Relaxed surfaces of Mg2AlAgS4 (Pmn21)

Miller indices refer to the conventional cell with roughly a = 8.0 Å, b = 6.9 Å, c = 6.4 Å. A slab's termination, or an adsorbate's site, needn't be the most stable one. Unless it was free, the lattice is the bulk crystal's, which may come from another functional.

A (110) slab (4 Ag, 4 Al, 8 Mg and 16 S atoms), relaxed in r2SCAN+rVV10:
32
Lattice="6.4553 0 0 0 10.4793 0 0 0 23.8188" pbc="T T F"
S 0.651 9.946 7.198
S 4.06 7.164 7.644
Ag 2.968 9.375 7.779
Mg 6.264 7.919 8.061
S 0.759 2.906 8.456
Al 0.086 0.804 8.865
Mg 3.08 2.85 8.898
S 4.25 0.785 8.987
S 1.036 6.542 9.607
Al 3.297 6.638 9.647
Mg 0.04 4.416 10.221
S 4.054 4.569 10.217
S 0.842 0.068 10.897
Mg 3.287 10.324 11.032
S 3.949 8.007 11.342
Ag 0.045 8.15 11.346
Ag 3.273 3.58 12.473
S 0.721 3.723 12.477
Mg 0.06 1.406 12.786
S 4.07 1.183 12.922
S 0.826 7.162 13.602
Mg 3.268 7.314 13.598
Al 0.069 5.093 14.172
S 4.264 5.189 14.212
S 1.023 0.466 14.831
Mg 6.307 8.881 14.92
Al 3.314 0.447 14.953
S 3.986 8.825 15.363
Mg 3.036 3.811 15.758
Ag 6.195 2.356 16.039
S 0.832 4.566 16.175
S 3.878 1.785 16.621

A (230) slab (12 Ag, 12 Al, 24 Mg and 48 S atoms), relaxed in r2SCAN+rVV10:
96
Lattice="6.4553 0 0 0 27.5972 0 0 0 26.2428" pbc="T T F"
S 4.055 3.825 7.138
S 0.65 6.661 7.234
S 4.177 24.746 7.31
S 0.701 26.981 7.262
Ag 2.971 5.985 7.7
Mg 6.226 4.543 7.762
Mg 3.018 26.759 7.825
Al 6.248 25.096 7.875
S 3.783 21.072 8.87
S 1.02 2.863 8.978
Al 3.278 2.955 9.005
Al 0.09 7.668 9.128
S 4.026 0.794 9.203
S 4.249 7.626 9.227
S 0.766 9.805 9.157
S 4.065 14.213 9.201
Mg 3.321 23.324 9.184
S 0.805 23.672 9.161
Mg 0.004 0.714 9.261
S 0.713 16.986 9.334
Mg 3.09 9.678 9.585
Mg 6.282 14.838 9.746
Ag 6.03 21.273 9.717
Ag 3.067 16.405 9.833
S 3.969 3.973 10.901
S 0.843 6.518 10.953
S 1.046 13.169 10.986
Mg 3.335 20.164 11.009
Ag 0.08 4.073 11.097
Mg 3.291 6.32 11.067
Al 3.308 13.282 11.053
Mg 0.05 10.964 11.183
S 4.065 11.135 11.189
Al 0.104 17.902 11.244
S 4.038 24.555 11.242
Ag 3.223 26.966 11.214
Mg 0.034 24.709 11.286
S 0.677 27.078 11.276
S 4.301 17.966 11.418
S 0.902 20.02 11.367
Mg 3.27 2.868 12.962
S 3.947 14.278 12.997
Ag 0.044 14.353 13.03
Al 0.059 0.61 13.149
S 0.832 2.708 13.132
S 4.078 7.302 13.147
Mg 0.067 7.464 13.077
S 0.851 16.791 13.096
S 4.06 21.385 13.111
S 1.03 23.45 13.065
Al 3.287 23.483 13.093
S 4.258 0.643 13.177
Ag 3.272 9.74 13.212
S 0.719 9.816 13.245
Mg 3.295 16.629 13.166
Mg 0.043 21.225 13.281
S 1.073 6.127 14.824
S 4.129 4.073 14.875
Al 3.331 6.191 14.999
S 3.905 24.612 14.967
Ag 6.451 24.724 15.029
Mg 3.262 26.982 14.957
S 0.81 27.136 15.001
S 0.838 12.959 15.053
Mg 3.278 13.129 15.06
Ag 3.308 20.02 15.146
Mg 0.107 3.929 15.234
Al 0.08 10.811 15.19
Mg 0.063 17.774 15.175
S 4.274 10.925 15.257
S 4.071 17.575 15.29
S 0.742 20.12 15.342
Ag 6.295 7.688 16.409
Ag 2.802 2.82 16.526
Mg 3.054 9.255 16.497
Mg 6.317 14.415 16.657
S 3.941 7.107 16.909
S 0.838 9.88 17.042
S 1.021 16.468 17.016
S 0.798 23.299 17.04
Mg 3.232 23.379 16.982
S 4.032 0.421 17.081
Mg 0.093 0.769 17.058
S 3.993 14.288 17.086
Al 3.318 16.425 17.115
Al 0.05 21.138 17.238
S 4.247 21.231 17.265
S 0.555 3.021 17.372
Mg 6.245 24.932 18.418
Al 3.02 26.594 18.368
Ag 6.198 18.108 18.543
Mg 2.999 19.55 18.481
S 0.95 26.944 18.933
S 3.877 17.432 19.009
S 3.929 24.71 18.981
S 0.828 20.268 19.105

A (120) slab (8 Ag, 8 Al, 16 Mg and 32 S atoms), relaxed in r2SCAN+rVV10:
64
Lattice="6.4553 0 0 0 17.4132 0 0 0 27.7865" pbc="T T F"
S 4.058 4.329 7.098
S 0.641 7.125 7.469
Mg 6.262 4.922 7.696
Ag 2.943 6.372 7.854
S 3.987 0.952 8.564
S 1.046 3.12 8.729
Al 3.337 3.064 8.775
Mg 6.199 1.201 9.269
Al 0.076 7.892 9.459
S 4.24 7.861 9.561
S 0.745 10.022 9.738
Mg 3.069 9.845 10.132
S 3.963 14.448 10.208
Ag 3.371 16.907 10.531
S 3.964 3.967 10.815
S 0.776 17.046 10.794
Ag 0.071 4.096 10.928
Mg 6.16 14.897 10.884
Mg 3.287 6.282 11.162
S 0.838 6.551 11.153
Mg 0.009 10.956 11.855
S 4.025 11.176 11.863
S 0.987 13.184 11.941
Al 3.247 13.321 11.962
Al 0.076 0.492 12.77
S 4.28 0.472 12.78
Mg 3.299 2.689 12.774
S 0.845 2.597 12.914
Mg 0.057 7.288 13.342
S 4.059 7.122 13.351
Ag 3.224 9.541 13.69
S 0.675 9.605 13.796
S 3.903 14.115 13.991
Ag 6.451 14.179 14.097
Mg 3.285 16.432 14.445
S 0.831 16.598 14.436
S 4.073 3.71 14.872
Mg 0.072 3.618 15.013
S 1.052 5.834 15.006
Al 3.304 5.814 15.016
Al 0.019 10.398 15.824
S 4.214 10.536 15.846
S 0.797 12.543 15.924
Mg 3.236 12.764 15.931
Mg 0.059 0.024 16.624
S 4.066 17.169 16.633
Ag 3.298 2.211 16.859
Mg 2.933 8.823 16.902
S 0.736 2.339 16.972
S 4.004 6.674 16.992
Ag 0.143 6.813 17.256
S 0.735 9.272 17.578
Mg 6.297 13.875 17.655
S 3.973 13.697 18.048
S 1.013 15.859 18.225
Al 3.303 15.827 18.328
Mg 2.971 5.106 18.518
Al 0.109 3.242 19.012
S 4.274 3.186 19.058
S 0.759 5.354 19.222
Ag 6.171 17.347 19.933
Mg 3.034 1.384 20.091
S 3.869 16.595 20.318
S 0.831 1.978 20.688

A (010) slab (4 Ag, 4 Al, 8 Mg and 16 S atoms), relaxed in r2SCAN+rVV10:
32
Lattice="6.4553 0 0 0 8.0292 0 0 0 25.5755" pbc="T T F"
S 3.937 2.16 7.046
S 3.937 5.869 7.046
Mg 6.147 2.032 7.782
Mg 6.147 5.998 7.782
S 0.99 4.015 8.068
Al 3.283 4.015 8.078
Ag 3.353 0 8.244
S 0.756 0 8.526
S 3.924 4.015 10.303
Ag 0.02 4.015 10.475
Al 0.077 0 10.683
S 4.282 0 10.704
Mg 3.294 2.034 11.575
Mg 3.294 5.995 11.575
S 0.845 1.867 11.671
S 0.845 6.162 11.671
S 4.072 2.148 13.904
S 4.072 5.882 13.904
Mg 0.067 1.981 14.001
Mg 0.067 6.049 14.001
S 1.054 4.015 14.871
Al 3.305 4.015 14.892
Ag 3.248 0 15.101
S 0.697 0 15.272
S 3.984 4.015 17.05
Ag 0.126 4.015 17.332
Al 0.056 0 17.497
S 4.218 0 17.507
Mg 2.919 1.983 17.794
Mg 2.919 6.046 17.794
S 0.709 1.855 18.529
S 0.709 6.175 18.529
